Relaxed point defects in ScVO4 (I41/a)

Each is one defect in a periodic cell, named by the atoms that it adds and removes. Nearby atoms may have rearranged, and its site needn't be the most stable one. Unless it was free, the lattice is the bulk crystal's, which may come from another functional.

One O vacancy (O63Sc16V16, charge +2), loosely relaxed in r2SCAN:
95
Lattice="-9.7023 0 0 0 -9.7023 0 -4.8512 -4.8512 10.6206" pbc="T T T"
O -6.047 -6.87 0.442
O -1.178 -6.888 0.356
O -3.761 -5.281 0.425
O -8.577 -5.341 0.451
O -5.961 -1.963 0.474
O -1.16 -2.048 0.464
O -8.577 -0.41 0.534
O -3.522 -0.385 0.522
Sc -9.736 -8.427 1.221
V -2.481 -6.123 1.238
Sc -4.84 -8.517 1.321
Sc -9.708 -3.733 1.279
Sc -4.888 -3.646 1.288
V -7.292 -1.244 1.344
V -7.312 -6.124 1.351
V -2.343 -1.263 1.429
O -8.065 -7.442 2.24
O -3.161 -7.431 2.153
O -1.678 -4.952 2.187
O -6.528 -4.821 2.185
O -8.123 -2.506 2.178
O -3.234 -2.543 2.176
O -1.254 -9.917 2.439
O -6.659 -9.7 2.356
O -4.014 -9.698 3.073
O -10.437 -7.433 3.117
O -5.598 -7.346 3.102
O -8.921 -4.856 3.07
O -4.123 -4.855 3.065
O -10.603 -2.748 3.078
O -5.658 -2.488 3.095
Sc -2.554 -3.79 3.941
Sc -7.271 -3.647 3.909
V -4.859 -10.927 3.98
Sc -2.416 -8.47 3.993
V -9.706 -6.099 3.976
V -4.861 -6.078 4.025
Sc -7.154 -8.392 4.088
V -10.1 -11.275 4.193
O -8.497 -11.528 4.652
O -3.532 -6.829 4.849
O -3.599 -11.718 4.853
O -6.073 -10.077 4.9
O -8.396 -6.78 4.88
O -10.942 -5.241 4.857
O -6.124 -5.232 4.864
O -11.027 -10.035 4.959
O -10.868 -2.691 5.582
O -8.426 -9.214 5.7
O -8.407 -4.325 5.733
O -6.171 -2.805 5.723
O -3.598 -9.244 5.769
O -10.936 -7.649 5.756
O -6.058 -7.614 5.755
O -3.573 -4.42 5.755
Sc -7.255 -10.845 6.627
V -9.685 -8.46 6.637
Sc -12.109 -6.044 6.645
V -9.674 -3.607 6.612
V -4.881 -3.598 6.589
Sc -12.172 -10.853 6.685
V -4.832 -8.462 6.674
Sc -7.256 -6.012 6.664
O -8.925 -12.002 7.432
O -4.101 -12.051 7.492
O -10.509 -9.706 7.535
O -5.663 -9.715 7.536
O -8.891 -7.184 7.507
O -4.023 -7.201 7.54
O -5.613 -4.86 7.508
O -10.476 -4.835 7.495
O -11.335 -12.079 8.363
O -6.525 -12.066 8.391
O -12.944 -9.745 8.398
O -8.083 -9.723 8.376
O -11.304 -7.169 8.415
O -6.464 -7.184 8.414
O -8.063 -4.853 8.414
O -12.871 -4.902 8.458
V -12.119 -8.461 9.248
V -12.086 -13.33 9.311
V -7.259 -13.319 9.323
Sc -9.72 -10.881 9.274
Sc -4.866 -10.912 9.268
V -7.277 -8.464 9.265
Sc -9.678 -6.062 9.309
Sc -4.828 -6.049 9.314
O -8.552 -7.696 10.144
O -10.819 -14.137 10.213
O -5.976 -14.147 10.181
O -13.384 -12.555 10.152
O -8.562 -12.53 10.165
O -10.893 -9.258 10.158
O -6.041 -9.293 10.168
O -13.366 -7.701 10.176

One O vacancy (O63Sc16V16), loosely relaxed in r2SCAN:
95
Lattice="-9.7023 0 0 0 -9.7023 0 -4.8512 -4.8512 10.6206" pbc="T T T"
O -1.17 -6.849 0.368
O -3.754 -5.277 0.435
O -1.192 -2.019 0.434
O -6.041 -6.848 0.465
O -8.58 -5.312 0.459
O -6.03 -1.986 0.501
O -8.551 -0.363 0.538
O -3.581 -0.405 0.502
Sc -9.729 -8.4 1.242
Sc -4.835 -8.498 1.339
V -2.47 -6.101 1.264
Sc -9.765 -3.67 1.319
Sc -4.894 -3.638 1.323
V -7.308 -6.079 1.36
V -7.298 -1.184 1.392
V -2.381 -1.239 1.424
O -8.056 -7.414 2.23
O -3.152 -7.409 2.165
O -1.673 -4.895 2.182
O -6.541 -4.76 2.191
O -3.28 -2.528 2.199
O -1.291 -9.797 2.304
O -6.521 -9.606 2.3
O -8.245 -2.374 2.261
O -3.945 -9.696 3.062
O -10.432 -7.391 3.107
O -5.586 -7.289 3.108
O -8.924 -4.828 3.08
O -4.093 -4.828 3.112
O -10.596 -2.655 3.072
O -5.72 -2.457 3.096
V -9.768 -10.982 3.816
V -4.833 -10.927 3.946
Sc -2.348 -8.525 4.001
V -9.698 -6.08 3.987
Sc -2.457 -3.692 3.982
Sc -7.332 -3.608 3.985
Sc -7.155 -8.404 4.054
V -4.836 -6.051 4.065
O -8.442 -11.616 4.769
O -10.937 -10.153 4.827
O -3.615 -11.742 4.852
O -6.023 -10.076 4.874
O -3.534 -6.883 4.869
O -8.391 -6.806 4.87
O -10.981 -5.299 4.853
O -6.147 -5.235 4.875
O -8.409 -9.237 5.664
O -6.066 -7.637 5.747
O -3.525 -9.291 5.765
O -10.925 -7.705 5.755
O -3.616 -4.473 5.755
O -8.468 -4.378 5.753
O -11.004 -2.88 5.78
O -6.156 -2.827 5.751
Sc -12.099 -10.922 6.62
Sc -7.301 -10.905 6.587
V -9.661 -8.501 6.627
V -4.811 -8.5 6.621
Sc -7.281 -6.016 6.641
V -4.874 -3.624 6.612
Sc -12.11 -6.079 6.652
V -9.73 -3.624 6.667
O -4.061 -12.077 7.488
O -8.918 -12.033 7.496
O -10.485 -9.77 7.49
O -5.644 -9.74 7.494
O -8.894 -7.214 7.505
O -4.045 -7.241 7.534
O -10.498 -4.93 7.536
O -5.639 -4.88 7.528
O -11.322 -12.101 8.41
O -6.498 -12.063 8.385
O -12.922 -9.767 8.411
O -8.081 -9.727 8.36
O -11.328 -7.216 8.423
O -6.49 -7.186 8.411
O -8.081 -4.882 8.42
O -12.906 -4.927 8.462
V -12.109 -13.353 9.316
V -7.271 -13.323 9.291
Sc -9.715 -10.895 9.276
Sc -4.863 -10.903 9.254
V -12.151 -8.48 9.285
V -7.302 -8.459 9.263
Sc -9.714 -6.065 9.299
Sc -4.866 -6.063 9.311
O -13.396 -12.539 10.139
O -6.051 -9.276 10.148
O -8.587 -7.701 10.142
O -10.832 -14.136 10.214
O -5.991 -14.12 10.161
O -8.552 -12.536 10.167
O -10.884 -9.266 10.155
O -13.404 -7.693 10.197

One O vacancy (O63Sc16V16, charge +1, atomic moments summing to 0.9 μB), loosely relaxed in r2SCAN:
95
Lattice="-9.7023 0 0 0 -9.7023 0 -4.8512 -4.8512 10.6206" pbc="T T T"
O -1.173 -6.845 0.354
O -3.757 -5.28 0.435
O -6.037 -6.851 0.467
O -8.584 -5.313 0.458
O -6.017 -1.987 0.482
O -1.193 -2.022 0.455
O -8.557 -0.355 0.512
O -3.556 -0.402 0.513
Sc -9.737 -8.374 1.202
Sc -4.833 -8.49 1.333
V -2.473 -6.104 1.256
Sc -9.754 -3.685 1.317
Sc -4.893 -3.648 1.312
V -7.292 -1.191 1.348
V -7.306 -6.078 1.353
V -2.37 -1.243 1.431
O -8.053 -7.405 2.237
O -3.14 -7.421 2.159
O -1.674 -4.913 2.185
O -6.546 -4.762 2.186
O -3.249 -2.53 2.186
O -1.235 -9.832 2.337
O -6.61 -9.641 2.329
O -8.236 -2.329 2.26
O -3.963 -9.705 3.056
O -10.418 -7.418 3.108
O -5.571 -7.296 3.107
O -8.925 -4.82 3.076
O -4.098 -4.835 3.101
O -10.597 -2.697 3.107
O -5.697 -2.458 3.087
V -9.819 -11.009 3.844
V -4.844 -10.927 3.96
Sc -2.362 -8.519 4.004
V -9.693 -6.084 3.973
Sc -2.469 -3.717 3.994
Sc -7.322 -3.604 3.987
Sc -7.124 -8.352 4.082
V -4.832 -6.048 4.068
O -8.443 -11.612 4.751
O -10.97 -5.315 4.848
O -3.62 -11.745 4.851
O -10.976 -10.166 4.851
O -6.027 -10.058 4.882
O -3.53 -6.88 4.87
O -8.391 -6.791 4.875
O -6.145 -5.229 4.871
O -8.423 -9.233 5.635
O -3.618 -4.479 5.748
O -6.159 -2.817 5.741
O -3.534 -9.286 5.769
O -10.933 -7.712 5.756
O -6.059 -7.617 5.758
O -8.465 -4.366 5.751
O -11.01 -2.892 5.779
Sc -12.106 -10.927 6.627
Sc -7.307 -10.897 6.583
V -9.666 -8.5 6.619
V -4.809 -8.495 6.627
V -4.875 -3.619 6.602
Sc -12.11 -6.078 6.654
Sc -7.279 -6.004 6.652
V -9.73 -3.626 6.667
O -4.069 -12.077 7.484
O -8.925 -12.03 7.49
O -10.482 -9.766 7.49
O -5.646 -9.727 7.499
O -8.897 -7.219 7.502
O -4.046 -7.24 7.542
O -10.491 -4.93 7.539
O -5.635 -4.87 7.524
O -11.325 -12.104 8.416
O -6.508 -12.059 8.381
O -12.92 -9.763 8.41
O -8.079 -9.726 8.354
O -11.33 -7.22 8.42
O -6.493 -7.174 8.422
O -8.078 -4.877 8.421
O -12.897 -4.922 8.457
Sc -4.865 -10.897 9.248
V -12.105 -13.355 9.322
V -7.27 -13.318 9.292
Sc -9.713 -10.895 9.271
V -12.15 -8.481 9.287
V -7.301 -8.459 9.259
Sc -9.709 -6.07 9.29
Sc -4.856 -6.054 9.303
O -13.393 -12.529 10.136
O -8.584 -7.703 10.144
O -10.833 -14.142 10.233
O -5.993 -14.121 10.164
O -8.553 -12.538 10.172
O -10.888 -9.27 10.16
O -6.051 -9.269 10.156
O -13.398 -7.689 10.208
